Relaxed crystal structures

LiGaBr3 (P21/m), relaxed in r2SCAN+rVV10:
{"group": "P2_1/m", "cell": {"a": 6.508, "b": 10.34, "c": 7.872, "beta": 92.88}, "sites": [["Li", "2a", 0, 0, 0], ["Li", "2d", 0.5, 0, 0.5], ["Ga", "2e", 0.0238, 0.25, 0.5393], ["Ga", "2e", 0.136, 0.25, 0.2543], ["Br", "2e", 0.6597, 0.25, 0.5702], ["Br", "2e", 0.8627, 0.25, 0.0391], ["Br", "4f", 0.1695, 0.0669, 0.6917], ["Br", "4f", 0.3423, 0.069, 0.1805]]}

RbSrBr3 (Pnma), relaxed in r2SCAN+rVV10:
{"group": "Pnma", "cell": {"a": 8.427, "b": 11.42, "c": 7.788}, "sites": [["Rb", "4c", 0.0843, 0.25, 0.9686], ["Sr", "4b", 0, 0, 0.5], ["Br", "4c", 0.4661, 0.25, 0.1149], ["Br", "8d", 0.3069, 0.0573, 0.6839]]}

YXeBr3 (I4132), relaxed in r2SCAN+rVV10:
{"group": "I4_132", "cell": {"a": 11.543}, "sites": [["Xe", "8b", 0.875, 0.875, 0.875], ["Y", "8a", 0.125, 0.125, 0.125], ["Br", "24g", 0.125, 0.1173, 0.3673]]}

GdXeBr3 (I4132), relaxed in r2SCAN+rVV10:
{"group": "I4_132", "cell": {"a": 11.644}, "sites": [["Xe", "8b", 0.875, 0.875, 0.875], ["Gd", "8a", 0.125, 0.125, 0.125], ["Br", "24g", 0.125, 0.1176, 0.3676]]}

BiXeBr3 (Fd-3m), relaxed in r2SCAN+rVV10:
{"group": "Fd-3m", "origin": 2, "cell": {"a": 15.172}, "sites": [["Xe", "16d", 0.5, 0.5, 0.5], ["Bi", "16c", 0, 0, 0], ["Br", "48f", 0.3166, 0.125, 0.125]]}

SbXeBr3 (I213), relaxed in r2SCAN+rVV10:
{"group": "I2_13", "cell": {"a": 11.671}, "sites": [["Xe", "8a", 0.8961, 0.8961, 0.8961], ["Sb", "8a", 0.1469, 0.1469, 0.1469], ["Br", "24c", 0.1551, 0.1273, 0.3683]]}

BiXeBr3 (I4132), relaxed in r2SCAN+rVV10:
{"group": "I4_132", "cell": {"a": 11.626}, "sites": [["Bi", "8a", 0.125, 0.125, 0.125], ["Xe", "8b", 0.875, 0.875, 0.875], ["Br", "24g", 0.125, 0.1224, 0.3724]]}

RbXeBr3 (P213), relaxed in r2SCAN+rVV10:
{"group": "P2_13", "cell": {"a": 9.433}, "sites": [["Rb", "4a", 0.4546, 0.4546, 0.4546], ["Xe", "4a", 0.7072, 0.7072, 0.7072], ["Br", "4a", 0.0726, 0.0726, 0.0726], ["Br", "4a", 0.2302, 0.2302, 0.2302], ["Br", "4a", 0.9179, 0.9179, 0.9179]]}

RbEuBr3 (Pnma), relaxed in r2SCAN+rVV10:
{"group": "Pnma", "cell": {"a": 8.367, "b": 11.37, "c": 7.734}, "sites": [["Rb", "4c", 0.0843, 0.25, 0.9685], ["Eu", "4b", 0, 0, 0.5], ["Br", "4c", 0.4705, 0.25, 0.1103], ["Br", "8d", 0.3071, 0.0547, 0.6837]]}
